Relaxed point defects in MgTa2O6 (P42/mnm)

Each is one defect in a periodic cell, named by the atoms that it adds and removes. Nearby atoms may have rearranged, and its site needn't be the most stable one. Unless it was free, the lattice is the bulk crystal's, which may come from another functional.

Sb in place of one Mg atom (Mg19O120SbTa40, charge +2, atomic moments summing to 0.9 μB), relaxed in r2SCAN:
180
Lattice="4.7241 9.4482 -9.1912 4.7241 9.4482 9.1912 9.4482 -4.7241 -9.1912" pbc="T T T"
O 13.231 5.663 -16.782
O 12.772 3.321 -15.405
Ta 14.169 4.723 -15.216
Mg 11.823 2.357 -13.772
O 13.263 5.627 -13.753
Mg 11.79 7.091 -13.787
O 15.057 8.544 -13.786
Ta 9.469 4.692 -12.26
Ta 14.141 9.425 -12.252
O 10.858 1.401 -12.179
O 12.771 3.313 -12.171
Ta 14.172 4.726 -12.178
O 10.848 6.13 -12.173
O 12.747 8.035 -12.18
O 10.404 -0.952 -10.8
O 10.411 3.761 -10.802
O 8.505 5.664 -10.789
O 13.21 5.68 -10.78
O 10.389 8.496 -10.793
O 15.118 8.505 -10.802
O 13.219 10.406 -10.806
Ta 16.498 11.768 -10.781
Ta 11.816 2.349 -10.73
Ta 7.137 7.036 -10.738
Ta 11.783 7.09 -10.728
Mg 9.444 -0.004 -9.192
O 10.914 1.456 -9.192
O 12.714 3.249 -9.191
O 7.99 3.254 -9.191
Mg 9.465 4.694 -9.192
O 6.179 6.206 -9.191
O 10.898 6.184 -9.192
O 7.97 7.995 -9.191
O 12.691 7.986 -9.191
Mg 9.433 9.462 -9.191
Mg 14.16 9.451 -9.192
O 10.912 10.912 -9.192
O 15.643 10.92 -9.192
O 17.431 12.707 -9.192
Ta 11.816 2.347 -7.652
Ta 7.086 2.363 -7.652
Ta 11.784 7.09 -7.655
Ta 11.81 11.812 -7.652
O 10.405 -0.952 -7.584
O 8.486 0.948 -7.583
O 5.684 3.778 -7.583
O 10.411 3.761 -7.582
O 8.505 5.664 -7.594
O 13.21 5.68 -7.603
Ta 7.137 7.036 -7.643
O 5.665 8.511 -7.589
O 10.389 8.495 -7.59
O 15.118 8.505 -7.581
O 8.491 10.413 -7.579
O 13.219 10.406 -7.577
Ta 16.497 11.764 -7.605
O 15.128 13.209 -7.58
O 8.043 -1.423 -6.21
O 6.127 1.41 -6.206
O 10.858 1.401 -6.205
O 8.044 3.315 -6.206
O 12.771 3.313 -6.211
Ta 14.171 4.725 -6.205
O 6.128 6.148 -6.21
O 10.848 6.129 -6.211
O 8.029 8.049 -6.211
O 12.747 8.034 -6.203
O 15.577 10.85 -6.18
O 6.122 10.853 -6.215
O 10.854 10.855 -6.205
O 8.042 12.772 -6.179
O 12.765 12.768 -6.204
O 15.591 15.573 -6.212
Ta 9.446 0.004 -6.142
Ta 4.724 4.719 -6.141
Ta 9.471 4.691 -6.123
Ta 14.14 9.424 -6.132
Ta 9.452 9.455 -6.143
Ta 14.169 14.167 -6.144
O 5.607 -0.89 -4.597
O 3.811 0.908 -4.594
O 8.541 0.894 -4.6
Mg 7.085 2.362 -4.597
Mg 11.824 2.357 -4.612
O 5.63 3.831 -4.6
O 10.359 3.818 -4.594
O 3.838 5.63 -4.595
O 8.563 5.617 -4.597
O 13.263 5.627 -4.63
Mg 7.105 7.084 -4.595
Mg 11.79 7.09 -4.596
O 5.632 8.548 -4.562
O 15.056 8.544 -4.598
O 10.332 8.557 -4.595
O 13.265 10.343 -4.592
O 8.536 10.356 -4.598
Mg 7.071 11.817 -4.58
Mg 11.809 11.811 -4.595
O 10.354 13.28 -4.592
O 15.083 13.266 -4.598
O 13.288 15.065 -4.595
Ta 4.754 4.75 -3.06
Ta 9.424 9.483 -3.068
Ta 14.171 9.455 -3.051
O 3.305 -1.4 -2.98
Ta 4.726 0.007 -3.047
O 6.13 1.407 -2.987
O 10.853 1.402 -3.013
O 3.317 3.324 -3.012
O 8.041 3.319 -2.987
O 12.773 3.322 -2.977
Ta 9.443 4.72 -3.049
O 6.147 6.14 -2.989
O 10.867 6.124 -2.98
O 8.046 8.045 -2.981
O 12.767 8.025 -2.982
O 6.124 10.861 -2.98
O 10.851 10.859 -2.986
O 8.037 12.772 -2.987
O 12.768 12.764 -2.985
Ta 9.449 14.17 -3.05
O 10.853 15.597 -2.982
O 3.766 0.965 -1.612
Ta 2.398 2.41 -1.587
O 5.676 3.768 -1.615
O 10.403 3.761 -1.612
O 3.776 5.669 -1.611
O 8.506 5.679 -1.602
O 13.231 5.663 -1.601
O 5.685 8.494 -1.589
O 10.39 8.51 -1.598
O 8.484 10.413 -1.61
O 13.21 10.396 -1.609
O 10.408 13.226 -1.609
O 8.49 15.126 -1.608
Ta 7.085 2.362 -1.54
Ta 7.111 7.084 -1.537
Ta 11.759 7.138 -1.548
Ta 7.079 11.827 -1.539
Ta 11.809 11.811 -1.539
Sb -0.001 0.001 0
O 1.463 1.468 0
O 3.252 3.254 0
O 7.983 3.262 0
Mg 4.735 4.723 0
Mg 9.462 4.713 -0.001
O 6.204 6.188 -0.001
O 10.925 6.179 -0.001
O 7.997 7.99 0
O 12.716 7.969 0
Mg 4.723 9.449 0
Mg 9.43 9.48 0
O 6.181 10.925 -0.001
O 10.905 10.92 0
O 7.981 12.718 0
Mg 9.451 14.178 0
Ta 7.111 7.084 1.537
Ta 11.757 7.137 1.546
Ta 7.079 11.825 1.538
Ta 2.397 2.406 1.59
O 5.676 3.768 1.614
O 3.776 5.669 1.61
O 8.506 5.679 1.602
O 5.685 8.494 1.588
O 10.39 8.51 1.597
O 8.484 10.413 1.61
O 8.491 15.127 1.608
O 6.147 6.14 2.988
O 8.047 8.044 2.981
O 6.123 10.861 2.98
O 8.037 12.773 2.987
Ta 4.754 4.749 3.06
Ta 9.425 9.483 3.068
O 3.838 5.63 4.594
Mg 7.105 7.083 4.595
O 5.632 8.547 4.561
Mg 7.071 11.817 4.58
Ta 4.726 9.451 6.024
O 6.122 10.854 6.213
O 5.665 8.51 7.588

Sb in place of one Mg atom (Mg9O60SbTa20, charge +3), loosely relaxed in HSE06:
90
Lattice="0 4.7241 9.1912 9.4482 -4.7241 0 4.7241 9.4482 0" pbc="T T T"
O 3.264 -1.466 0.002
O 1.404 1.415 -0.001
O 3.207 3.212 0.003
Mg 4.716 4.727 0.029
Mg 9.462 4.696 0
O 6.21 6.193 0.004
Ta 7.024 -2.326 1.52
Ta 7.068 2.389 1.535
O 13.257 5.637 1.493
Ta 7.15 7.04 1.538
O 5.641 8.538 1.495
O 5.668 -0.96 1.612
O 10.408 -0.944 1.597
O 3.763 0.962 1.608
O 8.5 0.954 1.603
Ta 11.792 2.326 1.588
Ta 2.403 2.378 1.597
O 5.671 3.772 1.624
O 10.413 3.755 1.607
O 3.76 5.669 1.622
O 8.507 5.681 1.612
O 10.892 6.096 2.949
O 8.064 -1.445 2.963
Ta 9.418 -0.022 2.963
O 1.383 1.398 2.959
O 6.131 1.395 2.963
O 10.857 1.406 2.99
O 3.306 3.318 2.991
O 8.05 3.316 2.968
O 6.112 6.169 2.97
O 3.341 8.057 2.956
O 8.007 8.076 2.961
Ta 4.707 0.028 3.061
Ta 9.479 4.686 3.059
Ta 4.75 4.752 3.064
Ta 4.728 9.443 3.183
O 3.843 0.9 4.603
O 8.544 0.886 4.589
Mg 2.374 2.363 4.618
Mg 7.064 2.367 4.586
O 0.901 3.828 4.592
O 5.603 3.842 4.599
O 10.349 3.818 4.593
O 3.828 5.63 4.595
O 8.573 5.605 4.588
O 13.277 5.619 4.595
Mg 2.364 7.086 4.594
Mg 7.113 7.079 4.601
Mg 11.803 7.084 4.568
O 10.333 8.548 4.583
O 5.635 8.559 4.6
Ta 9.454 -0.001 6.007
Ta 9.424 4.696 6.126
Ta 4.702 4.763 6.13
Ta 9.468 9.418 6.121
O 6.169 1.371 6.226
O 10.836 1.39 6.231
O 8.064 3.279 6.217
O 3.285 3.352 6.237
O 6.128 6.131 6.219
O 10.871 6.13 6.195
O 3.32 8.042 6.198
O 12.795 8.048 6.228
O 8.047 8.052 6.224
Ta 4.756 9.474 6.223
O 6.112 10.894 6.224
Ta 7.027 2.404 7.649
O 5.669 3.765 7.575
O 10.416 3.779 7.564
O 3.764 5.693 7.58
O 8.506 5.677 7.563
Ta 2.384 7.121 7.598
Ta 11.771 7.071 7.589
O 5.676 8.494 7.582
O 10.414 8.486 7.579
O 3.768 10.391 7.592
O 8.509 10.408 7.575
O 8.533 0.912 7.692
O 0.919 3.81 7.694
Ta 7.107 7.062 7.655
Ta 7.157 11.774 7.667
O 7.967 3.254 9.183
Sb 0.002 4.724 9.188
Mg 9.46 4.721 9.158
Mg 4.714 4.752 9.187
O 6.202 6.193 9.19
O 10.969 6.236 9.184
O 7.974 7.98 9.189
O 12.772 8.034 9.189
O 10.912 10.914 9.186

Sb in place of one Mg atom (Mg9O60SbTa20, charge +2, atomic moments summing to 0.9 μB), loosely relaxed in HSE06:
90
Lattice="0 4.7241 9.1912 9.4482 -4.7241 0 4.7241 9.4482 0" pbc="T T T"
Mg 4.727 4.732 0.022
Ta 7.03 -2.333 1.528
Ta 7.083 2.379 1.534
Ta 7.152 7.047 1.547
O 5.671 -0.959 1.602
O 10.414 -0.948 1.591
O 8.498 0.949 1.591
O 3.769 0.962 1.609
Ta 11.786 2.316 1.575
Ta 2.406 2.389 1.582
O 5.683 3.771 1.617
O 10.412 3.752 1.607
O 3.769 5.673 1.625
O 8.513 5.673 1.6
O 13.235 5.664 1.591
O 5.678 8.503 1.6
O 8.048 -1.432 2.964
Ta 9.42 -0.024 2.979
O 1.398 1.403 2.954
O 6.135 1.395 2.963
O 10.852 1.398 2.987
O 3.322 3.323 2.992
O 8.052 3.313 2.968
O 6.14 6.143 2.974
O 10.871 6.109 2.958
O 3.33 8.051 2.957
O 8.043 8.052 2.968
Ta 4.716 0.025 3.057
Ta 4.758 4.744 3.059
Ta 9.475 4.69 3.055
Ta 4.726 9.442 3.151
O 3.839 0.891 4.595
O 8.548 0.883 4.563
Mg 2.37 2.364 4.605
Mg 7.076 2.359 4.582
O 0.895 3.825 4.564
O 5.616 3.838 4.597
O 10.345 3.816 4.589
O 3.84 5.626 4.591
O 8.568 5.604 4.584
O 13.29 5.618 4.616
Mg 2.368 7.083 4.59
Mg 7.109 7.083 4.599
Mg 11.813 7.08 4.575
O 5.634 8.559 4.614
O 10.344 8.553 4.585
Ta 9.459 0 6.027
Ta 4.709 4.748 6.128
Ta 9.425 4.701 6.123
Ta 9.467 9.419 6.123
O 6.143 1.388 6.213
O 10.851 1.393 6.222
O 3.315 3.332 6.22
O 8.047 3.297 6.206
O 6.132 6.129 6.213
O 10.863 6.119 6.188
O 3.333 8.045 6.192
O 8.048 8.047 6.216
O 12.785 8.042 6.226
Ta 4.762 9.469 6.2
O 6.138 10.872 6.214
O 8.509 0.937 7.585
Ta 7.037 2.395 7.635
O 0.951 3.777 7.582
O 5.674 3.769 7.58
O 10.416 3.772 7.555
O 3.77 5.69 7.572
O 8.501 5.672 7.562
Ta 2.398 7.128 7.606
Ta 7.099 7.066 7.644
Ta 11.778 7.055 7.598
O 5.687 8.494 7.589
O 10.413 8.479 7.571
O 3.773 10.393 7.587
O 8.513 10.401 7.578
Ta 7.152 11.776 7.652
O 7.982 3.231 9.181
O 3.252 3.27 9.189
Sb 0.006 4.721 9.187
Mg 9.457 4.711 9.159
Mg 4.715 4.752 9.186
O 1.466 6.197 9.187
O 6.203 6.194 9.186
O 10.937 6.199 9.183
O 3.248 7.968 9.187
O 7.981 7.973 9.186
O 12.717 7.971 9.184
Mg 9.468 9.416 9.186
O 6.204 10.935 9.189
O 10.932 10.897 9.181

Sb in place of one Mg atom (Mg9O60SbTa20, charge +1), loosely relaxed in HSE06:
90
Lattice="0 4.7241 9.1912 9.4482 -4.7241 0 4.7241 9.4482 0" pbc="T T T"
O 3.239 -1.433 0.002
Sb 0.009 0.007 0.004
O 1.537 1.537 -0.001
Mg 4.735 4.749 0.023
O 6.198 6.24 0.002
Ta 7.035 -2.33 1.547
Ta 7.09 2.373 1.541
O 5.672 -0.945 1.594
O 10.412 -0.945 1.592
O 3.779 0.974 1.62
O 8.491 0.953 1.579
Ta 11.782 2.319 1.569
Ta 2.41 2.415 1.576
O 5.693 3.783 1.618
O 10.41 3.761 1.617
O 3.778 5.688 1.635
O 8.514 5.674 1.594
Ta 7.149 7.054 1.555
O 13.202 5.703 1.726
O 5.713 8.476 1.733
O 8.022 -1.398 2.973
Ta 9.419 -0.013 2.999
O 1.414 1.416 2.958
O 6.139 1.404 2.968
O 10.842 1.399 2.991
O 3.339 3.34 3.002
O 8.05 3.322 2.969
O 6.167 6.127 2.99
O 10.839 6.138 2.977
O 3.319 8.05 2.973
O 8.081 8.036 2.981
Ta 4.716 0.026 3.057
Ta 4.768 4.745 3.06
Ta 9.472 4.703 3.061
Ta 4.73 9.449 3.149
O 8.548 0.898 4.538
O 0.89 3.826 4.534
O 3.833 0.889 4.592
Mg 2.369 2.371 4.597
Mg 7.081 2.364 4.584
O 5.628 3.847 4.6
O 10.337 3.823 4.591
O 3.849 5.635 4.597
O 8.561 5.612 4.587
Mg 2.369 7.091 4.594
Mg 7.107 7.095 4.603
Mg 11.819 7.088 4.59
O 5.639 8.562 4.647
O 10.354 8.569 4.595
O 13.298 5.633 4.652
Ta 9.457 0.004 6.039
Ta 9.415 4.714 6.13
Ta 4.721 4.756 6.128
Ta 9.469 9.431 6.126
O 6.104 1.424 6.204
O 10.867 1.408 6.217
O 3.353 3.319 6.21
O 8.019 3.334 6.198
O 6.14 6.136 6.218
O 10.849 6.119 6.188
O 12.772 8.04 6.226
O 3.345 8.061 6.196
O 8.05 8.054 6.219
Ta 4.767 9.479 6.192
O 6.168 10.855 6.211
O 8.473 0.982 7.451
O 0.988 3.75 7.452
Ta 7.037 2.397 7.631
O 5.675 3.785 7.594
O 10.409 3.772 7.551
O 3.778 5.697 7.569
O 8.494 5.677 7.57
Ta 11.773 7.047 7.614
Ta 2.407 7.141 7.613
O 5.696 8.505 7.607
O 10.411 8.486 7.568
O 3.778 10.408 7.596
O 8.516 10.403 7.593
Ta 7.156 11.791 7.64
Ta 7.095 7.088 7.65
O 7.993 3.215 9.185
Mg 9.45 4.706 9.165
Mg 4.711 4.764 9.189
O 6.198 6.208 9.189
O 10.905 6.17 9.189
O 12.65 7.924 9.19
O 3.282 8.012 9.189
O 7.989 7.976 9.19
Mg 9.475 9.42 9.189
O 10.947 10.893 9.184

Bi in place of one Mg atom (BiMg9O60Ta20, charge +3), loosely relaxed in r2SCAN:
90
Lattice="0 4.7241 9.1912 9.4482 -4.7241 0 4.7241 9.4482 0" pbc="T T T"
Bi 9.448 -4.723 0
O 3.265 -1.447 0.004
O 3.238 3.249 0.003
Mg 4.725 4.74 0.035
Mg 9.473 4.679 0.001
O 6.2 6.209 0.004
Ta 6.998 -2.316 1.526
Ta 7.067 2.389 1.536
Ta 7.173 7.026 1.544
O 5.654 -0.942 1.59
O 10.407 -0.942 1.582
O 3.771 0.972 1.603
O 8.498 0.952 1.573
Ta 11.772 2.298 1.599
Ta 2.428 2.409 1.607
O 10.411 3.747 1.604
O 5.669 3.779 1.613
O 3.765 5.666 1.622
O 8.521 5.661 1.591
O 13.215 5.678 1.607
O 5.688 8.499 1.605
Ta 9.4 -0.027 2.948
O 8.035 -1.43 2.977
O 1.396 1.402 2.959
O 6.135 1.4 2.973
O 10.849 1.395 3.017
O 3.318 3.327 3.023
O 8.043 3.312 2.978
O 10.869 6.112 2.969
O 6.141 6.157 2.99
O 3.336 8.048 2.96
O 8.035 8.056 2.978
Ta 4.704 0.033 3.063
Ta 9.481 4.678 3.062
Ta 4.766 4.759 3.068
Ta 4.731 9.443 3.213
O 3.83 0.901 4.602
O 8.534 0.899 4.563
Mg 2.375 2.361 4.616
Mg 7.059 2.367 4.583
O 0.9 3.809 4.562
O 5.614 3.841 4.604
O 10.352 3.803 4.594
O 3.824 5.644 4.594
O 8.562 5.607 4.583
O 13.28 5.636 4.623
Mg 2.363 7.086 4.594
Mg 7.119 7.079 4.605
Mg 11.804 7.084 4.57
O 5.645 8.549 4.626
O 10.347 8.545 4.584
Ta 9.454 -0.004 5.971
Ta 9.407 4.69 6.121
Ta 4.701 4.771 6.127
Ta 9.47 9.411 6.118
O 6.14 1.392 6.208
O 10.843 1.397 6.227
O 3.306 3.337 6.218
O 8.034 3.292 6.197
O 6.135 6.135 6.208
O 10.86 6.12 6.163
O 8.043 8.047 6.214
O 12.783 8.042 6.228
O 3.327 8.054 6.169
Ta 4.771 9.482 6.241
O 6.14 10.88 6.212
O 8.488 0.949 7.579
Ta 7.002 2.417 7.64
O 0.96 3.773 7.583
O 5.654 3.786 7.597
O 10.41 3.781 7.565
O 3.766 5.702 7.583
O 8.507 5.671 7.574
Ta 11.745 7.041 7.58
Ta 2.406 7.151 7.587
O 5.679 8.496 7.611
O 10.406 8.478 7.584
O 3.768 10.39 7.609
O 8.523 10.39 7.596
Ta 7.107 7.063 7.656
Ta 7.184 11.766 7.661
O 7.977 3.238 9.183
Mg 9.452 4.708 9.152
Mg 4.703 4.769 9.186
O 1.468 6.205 9.19
O 6.19 6.193 9.189
O 10.938 6.199 9.185
O 7.986 7.981 9.189
O 12.708 7.968 9.187
O 10.912 10.895 9.183

Bi in place of one Mg atom (BiMg19O120Ta40, charge +1), relaxed in r2SCAN:
180
Lattice="4.7241 9.4482 -9.1912 4.7241 9.4482 9.1912 9.4482 -4.7241 -9.1912" pbc="T T T"
O 13.165 5.728 -16.581
O 12.762 3.308 -15.411
Mg 11.828 2.36 -13.776
Mg 11.79 7.089 -13.783
O 15.042 8.532 -13.792
O 13.263 5.627 -13.711
Ta 9.468 4.689 -12.259
Ta 14.135 9.42 -12.255
O 10.859 1.404 -12.184
O 12.77 3.312 -12.164
O 10.843 6.13 -12.172
O 12.738 8.03 -12.179
O 10.407 -0.945 -10.808
O 10.411 3.755 -10.802
O 8.515 5.65 -10.782
O 13.207 5.681 -10.762
Ta 7.144 7.034 -10.751
O 10.392 8.499 -10.785
O 15.111 8.496 -10.807
O 13.211 10.399 -10.809
Ta 16.474 11.74 -10.774
Ta 11.817 2.344 -10.731
Ta 11.782 7.084 -10.727
Mg 9.449 -0.011 -9.191
O 10.918 1.447 -9.192
O 12.71 3.248 -9.191
O 7.989 3.255 -9.191
Mg 9.471 4.685 -9.191
O 6.169 6.226 -9.192
O 10.891 6.183 -9.191
O 7.949 8.008 -9.191
O 12.686 7.984 -9.191
Mg 14.142 9.433 -9.192
Mg 9.429 9.468 -9.191
O 10.907 10.919 -9.192
O 15.593 10.866 -9.191
O 17.327 12.601 -9.191
Ta 11.817 2.343 -7.651
Ta 7.087 2.363 -7.653
Ta 11.783 7.085 -7.656
O 10.407 -0.944 -7.575
O 8.491 0.952 -7.593
O 5.682 3.773 -7.593
O 10.41 3.755 -7.582
O 8.515 5.65 -7.6
O 13.207 5.681 -7.62
Ta 7.14 7.03 -7.631
O 10.393 8.5 -7.599
O 15.11 8.496 -7.576
O 8.503 10.421 -7.57
O 13.21 10.398 -7.573
Ta 16.474 11.738 -7.61
Ta 11.81 11.81 -7.649
O 15.121 13.202 -7.57
O 5.727 8.446 -7.397
O 8.005 -1.371 -6.197
O 6.128 1.415 -6.206
O 10.858 1.404 -6.2
O 8.045 3.309 -6.205
O 12.769 3.312 -6.219
O 6.165 6.098 -6.197
O 10.843 6.129 -6.211
O 8.08 8.013 -6.197
O 12.738 8.03 -6.202
O 15.565 10.829 -6.16
O 6.136 10.863 -6.223
O 10.86 10.854 -6.202
O 8.055 12.792 -6.159
O 12.761 12.767 -6.202
O 15.538 15.611 -6.196
Ta 9.439 0.007 -6.141
Ta 4.732 4.716 -6.139
Ta 9.469 4.689 -6.124
Ta 9.454 9.449 -6.143
Ta 14.135 9.42 -6.128
Ta 14.166 14.172 -6.143
Ta 4.723 9.446 -6.012
O 13.262 5.627 -4.672
O 5.62 -0.878 -4.602
O 3.81 0.905 -4.591
O 8.542 0.902 -4.597
Mg 7.087 2.362 -4.595
Mg 11.828 2.361 -4.607
O 5.631 3.823 -4.597
O 10.363 3.821 -4.591
O 3.854 5.64 -4.6
O 8.553 5.603 -4.603
Mg 7.107 7.085 -4.592
Mg 11.79 7.089 -4.6
O 15.043 8.533 -4.591
O 10.344 8.57 -4.589
O 8.534 10.352 -4.601
O 13.266 10.351 -4.595
Mg 7.068 11.813 -4.584
Mg 11.81 11.811 -4.597
O 10.355 13.271 -4.595
O 15.087 13.269 -4.601
O 13.276 15.051 -4.589
O 5.635 8.546 -4.519
Ta 4.762 4.753 -3.063
Ta 9.428 9.485 -3.068
Ta 14.163 9.457 -3.052
Ta 9.459 14.167 -3.051
O 3.357 -1.436 -2.996
Ta 4.732 0.002 -3.049
O 6.136 1.406 -2.99
O 10.842 1.381 -3.032
O 3.332 3.344 -3.032
O 8.037 3.32 -2.989
O 12.762 3.309 -2.97
Ta 9.442 4.725 -3.049
O 6.159 6.143 -2.989
O 10.814 6.162 -2.996
O 8.054 8.044 -2.98
O 12.729 8.077 -2.995
Ta 4.724 9.449 -2.98
O 6.127 10.861 -2.973
O 10.852 10.864 -2.987
O 8.038 12.769 -2.992
O 12.768 12.758 -2.986
O 10.89 15.546 -2.994
O 13.166 5.729 -1.802
O 3.778 0.972 -1.622
Ta 2.423 2.435 -1.581
O 5.686 3.774 -1.618
O 10.396 3.753 -1.622
O 3.787 5.677 -1.616
O 8.504 5.673 -1.593
Ta 11.754 7.143 -1.561
O 5.69 8.492 -1.572
O 10.381 8.525 -1.591
O 8.486 10.419 -1.61
O 13.215 10.4 -1.598
O 10.406 13.221 -1.599
O 8.489 15.117 -1.616
Ta 7.087 2.363 -1.542
Ta 7.114 7.089 -1.536
Ta 7.081 11.831 -1.541
Ta 11.81 11.811 -1.538
O 1.574 1.567 0
O 3.302 3.309 0
O 7.99 3.254 0
Mg 4.754 4.74 0
Mg 9.468 4.705 0
Bi 14.168 4.73 0
O 6.211 6.189 0
O 10.948 6.165 -0.001
O 12.729 7.944 0
O 8.006 7.99 0
Mg 4.725 9.448 0
Mg 9.425 9.489 0
O 6.186 10.925 -0.001
O 10.907 10.918 0
O 7.978 12.726 0
Mg 9.448 14.184 0
Ta 7.114 7.089 1.536
Ta 7.079 11.829 1.539
Ta 2.422 2.433 1.583
O 5.686 3.774 1.617
O 3.786 5.677 1.616
O 8.504 5.673 1.593
Ta 11.752 7.142 1.56
O 5.69 8.492 1.571
O 10.381 8.524 1.59
O 8.486 10.418 1.61
O 8.489 15.117 1.617
O 6.159 6.143 2.988
O 8.054 8.043 2.98
Ta 4.724 9.449 2.979
O 6.126 10.861 2.972
O 8.037 12.769 2.992
Ta 4.762 4.752 3.063
Ta 9.429 9.484 3.068
O 5.634 8.545 4.519
O 3.854 5.641 4.6
Mg 7.107 7.084 4.592
Mg 7.068 11.812 4.584
Ta 4.726 9.448 6.011
O 6.136 10.864 6.221
O 5.728 8.447 7.396

Bi in place of one Mg atom (BiMg19O120Ta40, charge +2, atomic moments summing to 0.9 μB), relaxed in r2SCAN:
180
Lattice="4.7241 9.4482 -9.1912 4.7241 9.4482 9.1912 9.4482 -4.7241 -9.1912" pbc="T T T"
O 13.187 5.706 -16.672
O 12.771 3.315 -15.413
Mg 11.83 2.356 -13.769
Mg 11.784 7.092 -13.786
O 15.046 8.535 -13.789
O 13.261 5.626 -13.735
Ta 9.474 4.682 -12.262
Ta 14.131 9.416 -12.256
O 10.86 1.401 -12.181
O 12.775 3.311 -12.168
O 10.847 6.128 -12.172
O 12.74 8.029 -12.181
O 10.406 -0.948 -10.806
O 10.416 3.754 -10.803
O 8.519 5.648 -10.783
O 13.208 5.68 -10.771
O 10.39 8.498 -10.787
O 15.113 8.504 -10.805
O 13.217 10.403 -10.808
Ta 16.478 11.744 -10.792
Ta 11.819 2.342 -10.73
Ta 7.155 7.022 -10.745
Ta 11.775 7.089 -10.727
Mg 9.446 -0.009 -9.192
O 10.919 1.448 -9.192
O 12.716 3.245 -9.191
O 7.992 3.251 -9.191
Mg 9.475 4.68 -9.192
O 6.181 6.212 -9.191
O 10.895 6.18 -9.191
O 7.965 7.995 -9.191
O 12.687 7.982 -9.191
Mg 14.15 9.442 -9.192
Mg 9.429 9.467 -9.191
O 10.911 10.914 -9.192
O 15.625 10.898 -9.191
O 17.372 12.643 -9.191
Ta 11.819 2.34 -7.652
Ta 7.087 2.362 -7.653
Ta 11.776 7.089 -7.656
Ta 11.81 11.81 -7.651
O 10.406 -0.948 -7.578
O 8.488 0.949 -7.588
O 5.685 3.775 -7.588
O 10.416 3.754 -7.581
O 8.519 5.648 -7.599
O 13.208 5.679 -7.612
Ta 7.152 7.019 -7.637
O 10.391 8.498 -7.596
O 15.113 8.504 -7.579
O 8.497 10.418 -7.573
O 13.217 10.403 -7.574
Ta 16.478 11.739 -7.594
O 15.126 13.202 -7.573
O 5.709 8.467 -7.481
O 8.019 -1.396 -6.203
O 6.127 1.413 -6.206
O 10.859 1.401 -6.202
O 8.047 3.31 -6.205
O 12.775 3.311 -6.214
O 6.152 6.12 -6.202
O 10.847 6.127 -6.211
O 8.059 8.027 -6.204
O 12.74 8.029 -6.201
O 15.572 10.836 -6.161
O 6.126 10.856 -6.223
O 10.858 10.852 -6.204
O 8.049 12.784 -6.16
O 12.763 12.768 -6.204
O 15.561 15.594 -6.204
Ta 9.441 0.006 -6.142
Ta 4.731 4.714 -6.14
Ta 9.475 4.681 -6.122
Ta 14.131 9.416 -6.128
Ta 9.454 9.452 -6.142
Ta 14.168 14.166 -6.143
Ta 4.723 9.446 -5.997
O 5.611 -0.882 -4.6
O 3.806 0.908 -4.59
O 8.541 0.898 -4.598
Mg 7.087 2.362 -4.596
Mg 11.83 2.356 -4.614
O 5.632 3.826 -4.598
O 10.367 3.817 -4.59
O 3.851 5.637 -4.597
O 8.562 5.606 -4.601
O 13.261 5.625 -4.648
Mg 7.113 7.081 -4.594
Mg 11.784 7.091 -4.597
O 15.046 8.535 -4.594
O 10.335 8.566 -4.591
O 13.264 10.347 -4.594
O 8.53 10.356 -4.601
Mg 7.067 11.816 -4.577
Mg 11.81 11.811 -4.596
O 10.356 13.275 -4.594
O 15.091 13.264 -4.602
O 13.286 15.054 -4.591
O 5.636 8.547 -4.544
Ta 4.767 4.756 -3.063
Ta 9.422 9.491 -3.07
Ta 14.165 9.458 -3.051
O 3.336 -1.422 -2.987
Ta 4.729 0.006 -3.049
O 6.134 1.404 -2.988
O 10.848 1.389 -3.031
O 3.325 3.336 -3.031
O 8.039 3.32 -2.987
O 12.771 3.316 -2.968
Ta 9.443 4.72 -3.05
O 6.157 6.143 -2.99
O 10.837 6.146 -2.988
O 8.05 8.045 -2.98
O 12.744 8.053 -2.989
Ta 4.724 9.449 -2.967
O 6.122 10.862 -2.977
O 10.85 10.862 -2.987
O 8.038 12.771 -2.989
O 12.771 12.759 -2.986
Ta 9.456 14.167 -3.049
O 10.877 15.568 -2.989
O 13.187 5.706 -1.711
O 3.771 0.97 -1.619
Ta 2.419 2.433 -1.598
O 5.68 3.769 -1.617
O 10.401 3.754 -1.619
O 3.784 5.669 -1.613
O 8.506 5.674 -1.596
Ta 11.744 7.152 -1.555
O 5.689 8.493 -1.58
O 10.378 8.524 -1.592
O 8.481 10.418 -1.61
O 13.212 10.397 -1.604
O 10.409 13.223 -1.603
O 8.49 15.12 -1.614
Ta 7.087 2.362 -1.54
Ta 7.121 7.084 -1.535
Ta 7.079 11.832 -1.539
Ta 11.81 11.81 -1.538
Bi 0 0 0
O 1.525 1.529 0
O 3.271 3.275 0
O 7.986 3.258 0
Mg 4.747 4.73 0
Mg 9.468 4.705 0
O 6.21 6.19 0
O 10.932 6.177 -0.001
O 8.002 7.993 0
O 12.716 7.96 0
Mg 4.724 9.448 0
Mg 9.422 9.493 0
O 6.181 10.927 -0.001
O 10.905 10.921 0
O 7.978 12.724 0
Mg 9.451 14.182 0
Ta 7.121 7.083 1.535
Ta 7.077 11.83 1.538
Ta 2.418 2.429 1.6
O 5.68 3.769 1.616
O 3.784 5.669 1.613
O 8.507 5.674 1.595
Ta 11.743 7.151 1.553
O 5.689 8.493 1.579
O 10.378 8.524 1.592
O 8.481 10.418 1.611
O 8.491 15.12 1.614
O 6.157 6.143 2.989
O 8.051 8.045 2.98
Ta 4.724 9.448 2.967
O 6.121 10.862 2.977
O 8.037 12.771 2.989
Ta 4.766 4.755 3.064
Ta 9.423 9.49 3.07
O 5.636 8.546 4.543
O 3.851 5.637 4.597
Mg 7.114 7.08 4.594
Mg 7.067 11.816 4.577
Ta 4.727 9.45 5.996
O 6.126 10.857 6.222
O 5.709 8.466 7.481
